Relaxed structures from a DFT study of Re on Hf's site in HfO2 (P21/c)

They can include metastable forms and reference structures, such as a clean host or a free molecule. Learned potentials proposed many of the starting structures, and made any amorphous part.

A periodic cell (Hf47O96Re, charge -2, net moment 1 μB), relaxed in HSE06:
144
Lattice="-4.2489 10.3633 -5.2169 4.2489 10.3633 5.2169 11.0918 -5.1816 -5.2374" pbc="T T T"
Re 7.937 5.59 -8.397
O 6.116 6.541 -7.896
O 6.659 9.043 -7.754
O 6.722 3.895 -7.718
O 8.453 0.829 -7.033
O 3.359 6.044 -7.018
O 8.47 11.216 -7.016
Hf 5.091 10.139 -6.774
Hf 5.12 4.981 -6.744
Hf 7.326 2.385 -6.328
O 8.13 5.699 -6.328
Hf 7.309 7.549 -6.302
Hf 2.191 7.556 -6.306
O 9.134 3.309 -6.121
O -1.177 8.61 -6.06
O 9.07 8.56 -6.081
O 8.997 -1.696 -6.035
O 3.91 3.471 -6.028
O 3.907 8.643 -6.032
O 10.744 -3.822 -5.472
O 10.859 1.239 -5.343
O 5.74 1.256 -5.345
O 0.62 6.436 -5.333
O 10.835 6.446 -5.344
O 5.679 6.451 -5.297
O 0.614 11.612 -5.331
O 5.735 11.627 -5.349
O 10.844 11.603 -5.345
O 6.207 3.913 -5.109
O 1.111 9.108 -5.116
O 6.217 9.129 -5.142
O 8.039 1.741 -4.419
O 2.92 6.917 -4.404
O -2.221 12.083 -4.39
O 2.923 12.087 -4.421
O 8.051 12.127 -4.424
Hf 9.808 -2.413 -4.167
Hf 9.784 2.805 -4.164
O 7.944 7.09 -4.244
Hf 9.821 13.249 -4.175
Hf 4.656 2.813 -4.14
Hf -0.468 8.008 -4.13
Hf 4.663 7.988 -4.142
Hf 9.758 7.987 -4.132
Hf -0.503 13.157 -4.124
Hf 4.643 13.168 -4.148
Hf 6.884 0.213 -3.709
Hf 11.983 0.213 -3.715
Hf 1.75 5.404 -3.686
Hf 6.893 5.423 -3.742
Hf 11.978 5.388 -3.717
Hf 1.741 10.567 -3.682
Hf 6.894 10.605 -3.729
Hf 11.979 10.591 -3.718
Hf 6.883 15.76 -3.695
O 8.615 4.348 -3.479
O -1.571 9.559 -3.484
O 8.649 9.589 -3.475
O 8.593 -0.875 -3.437
O 3.466 4.31 -3.41
O 3.481 9.507 -3.427
O 3.474 14.684 -3.434
O 8.6 14.682 -3.399
O 5.306 1.334 -2.73
O 10.421 1.341 -2.744
O 0.179 6.517 -2.721
O 5.294 6.517 -2.713
O 10.402 6.519 -2.736
O 0.196 11.707 -2.708
O 5.313 11.706 -2.744
O 10.431 11.749 -2.735
O 5.304 16.882 -2.734
O 5.788 -1.338 -2.509
O 0.659 3.833 -2.499
O 5.782 3.849 -2.507
O 10.886 3.85 -2.502
O 0.697 9.029 -2.498
O 5.8 9.032 -2.528
O 10.895 9.031 -2.513
O 0.67 14.212 -2.494
O 5.776 14.215 -2.503
O 2.501 0.857 -1.823
O 7.611 0.864 -1.816
O 2.486 6.049 -1.795
O 7.589 6.001 -1.793
O 12.708 6.054 -1.834
O 2.512 11.241 -1.811
O 7.608 11.23 -1.814
O 2.486 16.4 -1.808
Hf -1.051 10.21 -1.585
Hf 4.214 -0.22 -1.533
Hf -0.898 4.959 -1.521
Hf 4.207 4.957 -1.522
Hf 9.329 4.966 -1.54
Hf 4.227 10.149 -1.549
Hf 9.34 10.169 -1.546
Hf -0.889 15.328 -1.515
Hf 4.203 15.337 -1.531
Hf 1.296 2.331 -1.073
Hf 6.428 2.372 -1.092
Hf 11.558 2.384 -1.091
Hf 6.441 7.548 -1.113
Hf 1.299 7.587 -1.085
Hf 11.56 7.555 -1.099
Hf 1.311 12.729 -1.082
Hf 6.447 12.752 -1.099
Hf 1.301 17.965 -1.081
O 8.174 8.628 -0.856
O 3.032 3.441 -0.797
O 8.161 3.441 -0.835
O 13.213 3.515 -0.816
O 3.051 8.642 -0.819
O 3.045 13.817 -0.816
O 4.871 6.435 -0.114
O 9.981 6.436 -0.128
O 4.88 11.623 -0.14
O 0.195 19.419 -0.017
O 0.247 3.936 0.105
O 5.341 3.919 0.111
O 10.451 3.934 0.109
O 5.365 9.109 0.071
O 10.46 9.111 0.098
O 0.247 14.293 0.115
O 5.352 14.292 0.109
O 0.264 9.09 0.151
O 2.067 6.915 0.814
O 7.176 6.914 0.792
O 12.285 6.908 0.794
O 2.068 12.08 0.797
O 7.186 12.092 0.786
O 2.056 17.291 0.817
Hf 3.784 7.996 1.071
Hf 8.904 7.987 1.064
Hf 3.787 13.17 1.076
Hf 5.996 5.4 1.524
Hf 6.012 10.575 1.493
O 2.624 4.338 1.798
O 2.616 9.498 1.8
O 7.744 9.505 1.77
O 2.613 14.681 1.789
O 4.458 11.685 2.449
O 4.427 6.525 2.5
O 4.946 9.034 2.66
Hf 3.377 10.162 3.703

A periodic cell (Hf47O96Re, charge -3, net moment 2 μB), relaxed in HSE06:
144
Lattice="-4.2489 10.3633 -5.2169 4.2489 10.3633 5.2169 11.0918 -5.1816 -5.2374" pbc="T T T"
Hf 7.746 5.397 -8.926
O 6.168 6.496 -7.94
O 6.686 3.826 -7.722
O 6.66 9.029 -7.715
Re 2.541 7.567 -7.137
O 8.462 0.85 -7.01
O 8.478 6.06 -7.032
O 8.464 11.232 -7.025
O 3.3 5.781 -6.832
Hf 5.1 10.158 -6.751
Hf 5.103 4.921 -6.727
Hf 7.312 2.374 -6.312
Hf 7.278 7.564 -6.31
O 4.033 8.554 -6.15
O 9.005 -1.721 -6.035
O 3.977 3.344 -6.048
O 9.03 3.46 -6.033
O -1.246 8.63 -6.024
O 9.023 8.638 -6.049
O 10.886 -3.933 -5.357
O 10.86 6.442 -5.368
O 10.82 11.611 -5.353
O 0.617 11.696 -5.359
O 5.755 1.235 -5.341
O 10.828 1.248 -5.304
O 5.743 6.42 -5.327
O 5.73 11.629 -5.334
O 6.229 3.921 -5.101
O 0.373 6.279 -5.124
O 6.239 9.122 -5.117
O 0.954 9.249 -5.043
O 8.024 1.795 -4.4
O 8.052 6.906 -4.429
O -2.169 12.09 -4.402
O 2.925 12.114 -4.424
O 8.037 12.086 -4.42
O 2.898 6.924 -4.204
Hf -0.41 7.965 -4.163
Hf 4.542 7.951 -4.188
Hf 9.768 7.992 -4.166
Hf 9.66 -2.408 -4.121
Hf 4.643 2.802 -4.126
Hf 9.765 2.823 -4.134
Hf -0.455 13.182 -4.145
Hf 4.655 13.207 -4.125
Hf 9.762 13.171 -4.14
Hf 11.995 5.404 -3.751
Hf 6.882 0.227 -3.726
Hf 11.957 0.205 -3.702
Hf 1.73 5.436 -3.709
Hf 6.867 5.411 -3.691
Hf 1.744 10.592 -3.722
Hf 6.852 10.563 -3.707
Hf 11.991 10.586 -3.711
Hf 6.924 15.846 -3.628
O 8.692 -0.712 -3.527
O 3.497 9.555 -3.469
O 3.479 4.302 -3.422
O 8.601 4.336 -3.418
O -1.647 9.492 -3.398
O 8.59 9.489 -3.436
O 3.455 14.667 -3.405
O 8.62 14.652 -3.394
O 10.423 6.513 -2.76
O 5.31 1.366 -2.732
O 10.425 1.369 -2.712
O 5.313 6.518 -2.721
O 0.19 11.705 -2.734
O 5.303 11.695 -2.732
O 10.412 11.691 -2.735
O 5.136 16.825 -2.719
O 5.746 -1.194 -2.573
O 0.172 6.537 -2.626
O 0.648 3.838 -2.484
O 5.8 3.867 -2.5
O 10.91 3.868 -2.512
O 0.687 9.032 -2.476
O 5.776 9.028 -2.5
O 10.895 9.022 -2.543
O 0.659 14.21 -2.507
O 5.781 14.184 -2.5
O 12.768 6.085 -1.948
O 2.49 0.864 -1.794
O 7.607 0.854 -1.803
O 7.628 6.072 -1.814
O 2.498 11.229 -1.801
O 7.606 11.196 -1.812
O 2.452 16.385 -1.777
O 2.453 5.984 -1.728
Hf 4.213 -0.237 -1.491
Hf -0.893 4.957 -1.494
Hf 4.206 4.976 -1.534
Hf 9.345 4.977 -1.522
Hf -0.895 10.14 -1.547
Hf 4.219 10.146 -1.545
Hf 9.339 10.137 -1.543
Hf -0.904 15.334 -1.532
Hf 4.264 15.382 -1.469
Hf 1.318 2.377 -1.078
Hf 6.441 2.385 -1.102
Hf 11.54 2.395 -1.082
Hf 1.315 7.544 -1.077
Hf 11.565 7.528 -1.14
Hf 6.436 7.566 -1.091
Hf 6.442 12.733 -1.1
Hf 1.346 12.75 -1.1
Hf 1.315 17.914 -1.07
O 3.045 3.453 -0.807
O 8.155 3.481 -0.817
O 13.258 3.479 -0.82
O 3.054 8.62 -0.836
O 8.167 8.645 -0.806
O 3.053 13.828 -0.798
O 4.865 6.452 -0.122
O 10.001 6.476 -0.144
O 4.874 11.604 -0.126
O 0.217 3.907 0.134
O 10.449 3.949 0.09
O 5.351 3.957 0.102
O 0.236 9.1 0.11
O 5.35 9.102 0.111
O 10.513 9.104 0.065
O 5.406 14.234 0.115
O 0.244 14.295 0.101
O 0.218 19.474 0.12
O 12.482 6.653 0.52
O 2.047 6.915 0.828
O 7.184 6.899 0.787
O 2.079 12.089 0.772
O 7.186 12.061 0.807
O 2.001 17.314 0.845
Hf 3.782 7.978 1.077
Hf 8.949 7.975 1.079
Hf 3.799 13.179 1.076
Hf 6.028 5.406 1.531
Hf 6.018 10.564 1.528
O 2.603 4.328 1.794
O 2.615 9.489 1.778
O 7.694 9.455 1.818
O 2.602 14.669 1.82
O 4.422 6.517 2.488
O 4.443 11.695 2.484
O 4.897 9.025 2.729
Hf 3.349 10.161 3.69

A periodic cell (Hf47O96Re, charge -3), relaxed in HSE06:
144
Lattice="-4.2489 10.3633 -5.2169 4.2489 10.3633 5.2169 11.0918 -5.1816 -5.2374" pbc="T T T"
Hf 7.754 5.44 -8.964
O 6.165 6.513 -7.961
O 6.693 9.029 -7.795
O 6.654 3.854 -7.735
O 8.493 6.075 -7.07
O 8.485 0.883 -7.039
O 3.362 6.029 -7.008
O 8.488 11.236 -7.047
Hf 5.114 10.161 -6.761
Hf 5.081 4.926 -6.715
Hf 7.289 2.378 -6.289
Hf 2.207 7.553 -6.292
Hf 7.274 7.587 -6.314
O 9.007 -1.704 -6.039
O 3.872 3.372 -6.041
O 9.028 3.479 -6.042
O -1.153 8.501 -6.022
O 3.849 8.71 -6.021
O 9.01 8.66 -6.007
O 5.625 11.761 -5.529
O 10.873 -3.91 -5.382
O 10.871 1.272 -5.383
O 5.826 1.272 -5.299
O 0.635 6.441 -5.336
O 5.72 6.423 -5.348
O 10.839 6.45 -5.334
O 6.169 9.059 -5.254
O 0.615 11.62 -5.323
O 10.821 11.607 -5.324
O 6.199 3.918 -5.132
O 1.088 9.112 -5.072
O 8.102 1.704 -4.429
O 8.028 6.888 -4.431
O 2.934 6.965 -4.41
O -2.178 12.142 -4.434
O 2.922 12.08 -4.436
O 7.977 12.098 -4.376
Hf 9.797 -2.376 -4.188
Hf 9.779 2.816 -4.162
Hf 4.706 8.066 -4.173
Hf 4.665 13.155 -4.216
Hf 4.38 2.644 -4.118
Hf -0.478 7.956 -4.118
Hf 9.725 8.006 -4.11
Hf -0.455 13.177 -4.139
Hf 9.764 13.183 -4.125
Hf 11.999 0.206 -3.756
Hf 6.881 0.21 -3.707
Hf 1.797 5.402 -3.737
Hf 6.824 5.363 -3.725
Hf 11.994 5.418 -3.698
Hf 11.942 10.55 -3.651
Hf 1.77 10.582 -3.683
Hf 6.881 15.76 -3.715
O 3.611 4.494 -3.525
O 8.613 -0.879 -3.427
O 8.578 4.312 -3.438
O -1.623 9.516 -3.44
O 3.476 9.488 -3.384
O 3.474 14.655 -3.42
O 8.58 14.66 -3.395
O 2.556 2.195 -3.324
O 8.499 9.475 -3.331
Re 7.076 10.776 -3.276
O 10.463 1.324 -2.805
O 5.276 11.65 -2.819
O 5.254 1.274 -2.714
O 0.208 6.515 -2.733
O 10.401 6.522 -2.736
O 5.328 6.573 -2.73
O 0.204 11.703 -2.715
O 10.37 11.716 -2.698
O 5.317 16.85 -2.733
O 5.789 14.173 -2.567
O 5.79 -1.36 -2.464
O 5.776 3.824 -2.494
O 10.883 3.842 -2.521
O 0.649 3.878 -2.532
O 0.667 9.033 -2.482
O 10.858 9.047 -2.5
O 5.844 9.077 -2.51
O 0.669 14.203 -2.479
O 7.601 0.886 -1.837
O 2.503 6.04 -1.808
O 7.607 6.056 -1.826
O 12.712 6.066 -1.819
O 2.518 11.242 -1.803
O 2.497 16.377 -1.791
O 2.368 0.552 -1.56
Hf 4.252 4.999 -1.563
Hf 4.214 -0.27 -1.464
Hf -0.885 4.957 -1.541
Hf 9.32 4.976 -1.549
Hf 4.248 10.138 -1.524
Hf -0.902 10.163 -1.525
Hf 8.994 10.364 -1.471
Hf -0.9 15.327 -1.513
Hf 4.249 15.298 -1.538
Hf 1.455 2.339 -1.256
Hf 6.492 12.562 -1.297
Hf 6.417 2.367 -1.113
Hf 11.528 2.351 -1.122
Hf 1.342 7.559 -1.094
Hf 6.457 7.573 -1.091
Hf 11.508 7.614 -1.094
Hf 1.33 12.739 -1.066
Hf 1.325 17.899 -1.076
O 3.107 3.462 -0.851
O 8.106 3.511 -0.82
O 13.256 3.461 -0.785
O 8.172 8.63 -0.779
O 3.055 8.656 -0.799
O 3.044 13.818 -0.808
O 4.942 11.661 -0.16
O 9.978 6.441 -0.127
O 4.883 6.452 -0.123
O 7.609 11.316 -0.032
O 0.261 3.939 0.056
O 5.36 3.936 0.121
O 10.471 3.957 0.068
O 0.255 9.123 0.113
O 5.357 9.128 0.104
O 0.221 14.279 0.134
O 5.345 14.332 0.077
O 0.238 19.467 0.118
O 10.5 9.056 0.198
O 2.092 6.904 0.79
O 7.188 6.893 0.802
O 12.315 6.888 0.787
O 2.095 12.069 0.792
O 2.03 17.26 0.837
Hf 3.814 8.005 1.093
Hf 8.928 7.985 1.102
Hf 3.849 13.176 1.064
Hf 6.025 5.389 1.525
Hf 6.136 10.644 1.516
O 2.634 4.323 1.799
O 2.588 9.471 1.821
O 2.59 14.652 1.802
O 7.735 9.443 1.875
O 4.446 6.502 2.502
O 4.399 11.654 2.457
O 4.912 8.998 2.711
Hf 3.367 10.158 3.689

A periodic cell (Hf47O96Re, charge -4, net moment 1 μB), relaxed in HSE06:
144
Lattice="-4.2489 10.3633 -5.2169 4.2489 10.3633 5.2169 11.0918 -5.1816 -5.2374" pbc="T T T"
Re 7.936 5.643 -8.327
O 6.025 6.568 -7.847
O 6.663 9.064 -7.753
O 6.705 3.867 -7.723
O 8.452 0.821 -7.031
O 3.337 6.022 -7.003
O 8.471 11.216 -7.015
Hf 5.145 4.985 -6.752
Hf 5.09 10.135 -6.776
Hf 7.327 2.384 -6.332
Hf 2.189 7.55 -6.306
Hf 7.318 7.551 -6.308
O 8.056 5.676 -6.243
O 9.144 3.299 -6.134
O -1.167 8.591 -6.083
O 9.073 8.575 -6.065
O 9.006 -1.703 -6.038
O 3.917 3.461 -6.036
O 3.906 8.636 -6.036
O 10.733 -3.829 -5.478
O 10.854 1.226 -5.342
O 5.743 1.253 -5.347
O 0.621 6.433 -5.333
O 10.826 6.445 -5.347
O 5.672 6.454 -5.279
O 0.62 11.61 -5.339
O 5.732 11.631 -5.35
O 10.842 11.598 -5.343
O 6.212 3.907 -5.11
O 1.12 9.107 -5.122
O 6.209 9.14 -5.143
O 8.043 1.743 -4.419
O 2.914 6.929 -4.395
O -2.211 12.078 -4.43
O 2.92 12.09 -4.417
O 8.049 12.13 -4.42
Hf 9.836 -2.431 -4.153
Hf 9.794 2.808 -4.171
O 7.945 7.12 -4.217
Hf 9.822 13.249 -4.169
Hf 4.659 2.818 -4.145
Hf -0.476 8.043 -4.123
Hf 4.668 7.988 -4.139
Hf 9.767 7.991 -4.125
Hf -0.526 13.139 -4.13
Hf 4.642 13.168 -4.147
Hf 6.91 5.432 -3.763
Hf 6.888 0.213 -3.714
Hf 11.982 0.214 -3.716
Hf 1.744 5.412 -3.683
Hf 11.976 5.383 -3.722
Hf 1.733 10.564 -3.677
Hf 6.893 10.603 -3.724
Hf 11.98 10.591 -3.718
Hf 6.882 15.764 -3.69
O -1.528 9.628 -3.557
O 8.628 4.352 -3.485
O 8.661 9.603 -3.474
O 8.6 -0.876 -3.441
O 3.471 4.322 -3.421
O 3.488 9.516 -3.431
O 3.475 14.69 -3.441
O 8.599 14.687 -3.407
O 5.301 1.332 -2.733
O 10.417 1.346 -2.742
O 0.175 6.528 -2.72
O 5.301 6.516 -2.715
O 10.409 6.516 -2.736
O 0.216 11.72 -2.715
O 5.314 11.708 -2.746
O 10.431 11.742 -2.739
O 5.289 16.881 -2.731
O 5.786 -1.34 -2.508
O 0.666 3.833 -2.502
O 5.79 3.849 -2.511
O 10.888 3.852 -2.492
O 0.702 9.035 -2.497
O 5.816 9.031 -2.534
O 10.92 9.028 -2.521
O 0.668 14.213 -2.488
O 5.771 14.211 -2.502
O 2.5 0.847 -1.832
O 7.607 0.859 -1.816
O 2.483 6.046 -1.793
O 7.593 5.993 -1.794
O 12.707 6.046 -1.833
O 2.516 11.234 -1.803
O 7.605 11.222 -1.804
O 2.474 16.384 -1.799
Hf 4.235 10.142 -1.551
Hf -1.127 10.24 -1.629
Hf 4.215 -0.221 -1.534
Hf -0.895 4.95 -1.521
Hf 4.211 4.957 -1.526
Hf 9.331 4.966 -1.538
Hf 9.349 10.159 -1.548
Hf -0.884 15.327 -1.515
Hf 4.203 15.337 -1.529
Hf 1.299 2.324 -1.071
Hf 6.424 2.372 -1.094
Hf 11.555 2.383 -1.092
Hf 6.439 7.539 -1.111
Hf 1.29 7.595 -1.082
Hf 11.563 7.552 -1.093
Hf 1.306 12.72 -1.084
Hf 6.451 12.752 -1.098
Hf 1.301 17.963 -1.083
O 8.177 8.618 -0.86
O 3.038 3.435 -0.817
O 8.163 3.435 -0.838
O 13.21 3.51 -0.818
O 3.058 8.632 -0.828
O 3.051 13.807 -0.823
O 4.854 6.428 -0.11
O 9.975 6.433 -0.125
O 4.879 11.621 -0.142
O 0.189 19.406 -0.022
O 0.26 3.93 0.106
O 5.337 3.914 0.113
O 10.451 3.933 0.115
O 5.37 9.11 0.071
O 10.47 9.111 0.098
O 0.262 14.291 0.112
O 5.355 14.293 0.108
O 0.294 9.064 0.181
O 2.069 6.912 0.815
O 7.166 6.917 0.799
O 12.283 6.912 0.801
O 2.065 12.082 0.8
O 7.182 12.101 0.791
O 2.049 17.307 0.824
Hf 3.788 7.994 1.066
Hf 8.903 7.986 1.057
Hf 3.79 13.169 1.073
Hf 5.984 5.396 1.524
Hf 6.011 10.576 1.487
O 2.627 4.341 1.795
O 2.622 9.501 1.796
O 7.747 9.512 1.759
O 2.622 14.689 1.78
O 4.454 11.682 2.446
O 4.416 6.527 2.507
O 4.947 9.034 2.663
Hf 3.375 10.158 3.702

A periodic cell (Hf47O96Re, charge -4, net moment 1 μB), relaxed in HSE06:
144
Lattice="-4.2489 10.3633 -5.2169 4.2489 10.3633 5.2169 11.0918 -5.1816 -5.2374" pbc="T T T"
Hf 7.742 5.428 -8.963
O 6.163 6.517 -7.961
O 6.692 9.03 -7.795
O 6.652 3.859 -7.73
O 8.484 6.064 -7.062
O 8.494 11.23 -7.064
O 8.492 0.89 -7.037
O 3.36 6.028 -7.005
Hf 5.112 10.163 -6.762
Hf 5.078 4.917 -6.717
Hf 7.289 2.384 -6.292
Hf 2.201 7.553 -6.297
Hf 7.274 7.587 -6.314
O 3.884 3.359 -6.058
O 9.011 -1.705 -6.037
O 9.034 3.477 -6.041
O -1.153 8.504 -6.022
O 9.018 8.645 -6.029
O 3.845 8.707 -6.029
O 5.615 11.755 -5.526
O 10.868 -3.912 -5.378
O 10.876 1.275 -5.381
O 5.836 1.268 -5.306
O 5.717 6.417 -5.35
O 10.842 6.441 -5.336
O 0.63 6.456 -5.341
O 6.161 9.055 -5.258
O 0.603 11.623 -5.329
O 10.838 11.606 -5.335
O 6.202 3.917 -5.129
O 1.087 9.119 -5.073
O 8.104 1.709 -4.424
O 8.015 6.909 -4.421
O 2.928 6.964 -4.414
O -2.184 12.141 -4.428
O 2.9 12.095 -4.441
O 8.01 12.087 -4.424
Hf 9.796 -2.376 -4.185
Hf 9.785 2.816 -4.157
Hf 4.696 8.061 -4.179
Hf 4.673 13.154 -4.205
Hf 4.361 2.635 -4.135
Hf -0.478 7.959 -4.118
Hf 9.71 8.045 -4.098
Hf -0.458 13.174 -4.139
Hf 9.725 13.154 -4.14
Hf 12.001 0.21 -3.757
Hf 6.879 0.215 -3.71
Hf 1.79 5.405 -3.735
Hf 6.824 5.364 -3.726
Hf 11.988 5.423 -3.698
Hf 1.775 10.587 -3.679
Hf 6.877 15.755 -3.711
Hf 11.942 10.553 -3.65
O 3.604 4.491 -3.529
O 8.612 -0.875 -3.43
O 8.583 4.321 -3.447
O -1.627 9.517 -3.441
O 3.468 9.484 -3.393
O 8.59 9.555 -3.386
O 3.471 14.66 -3.421
O 8.584 14.671 -3.405
O 2.548 2.201 -3.299
Re 6.99 10.765 -3.207
O 10.462 1.32 -2.802
O 5.111 11.69 -2.808
O 5.253 1.278 -2.72
O 0.209 6.518 -2.733
O 10.398 6.533 -2.733
O 5.322 6.568 -2.733
O 0.194 11.704 -2.719
O 10.385 11.723 -2.696
O 5.313 16.858 -2.733
O 5.791 14.191 -2.562
O 5.788 -1.356 -2.465
O 5.779 3.834 -2.49
O 10.883 3.843 -2.519
O 0.648 3.88 -2.522
O 0.661 9.032 -2.483
O 10.889 9.049 -2.482
O 5.834 9.055 -2.535
O 0.668 14.203 -2.479
O 7.595 0.883 -1.837
O 2.503 6.041 -1.806
O 7.605 6.054 -1.827
O 12.711 6.065 -1.816
O 2.492 11.221 -1.788
O 2.496 16.38 -1.792
O 2.363 0.547 -1.554
Hf 4.252 4.997 -1.566
Hf 4.212 -0.267 -1.465
Hf -0.885 4.959 -1.539
Hf 9.323 4.972 -1.55
Hf -0.902 10.165 -1.523
Hf 4.281 10.165 -1.534
Hf 9.005 10.354 -1.485
Hf -0.899 15.326 -1.513
Hf 4.248 15.294 -1.534
Hf 1.454 2.338 -1.253
Hf 6.51 12.51 -1.347
Hf 11.541 2.335 -1.092
Hf 6.417 2.372 -1.114
Hf 1.353 7.569 -1.094
Hf 6.454 7.571 -1.097
Hf 11.51 7.61 -1.091
Hf 1.326 12.732 -1.063
Hf 1.323 17.904 -1.077
O 3.104 3.463 -0.849
O 8.105 3.511 -0.831
O 13.264 3.464 -0.809
O 8.177 8.622 -0.795
O 3.065 8.656 -0.805
O 3.039 13.814 -0.811
O 9.977 6.438 -0.124
O 4.884 6.451 -0.128
O 4.942 11.662 -0.136
O 7.626 11.328 0.003
O 0.261 3.939 0.06
O 5.355 3.938 0.121
O 10.473 3.957 0.068
O 0.259 9.12 0.115
O 5.372 9.126 0.096
O 0.222 14.282 0.136
O 5.315 14.362 0.099
O 0.237 19.465 0.112
O 10.496 9.055 0.202
O 2.095 6.91 0.789
O 7.187 6.893 0.796
O 12.312 6.894 0.794
O 2.089 12.079 0.801
O 2.036 17.262 0.836
Hf 3.816 8.016 1.082
Hf 8.926 7.986 1.1
Hf 3.852 13.178 1.063
Hf 6.025 5.39 1.526
Hf 6.137 10.654 1.512
O 2.637 4.326 1.791
O 2.592 9.483 1.811
O 2.593 14.66 1.804
O 7.731 9.439 1.875
O 4.446 6.506 2.495
O 4.396 11.659 2.465
O 4.914 9.001 2.703
Hf 3.371 10.158 3.686
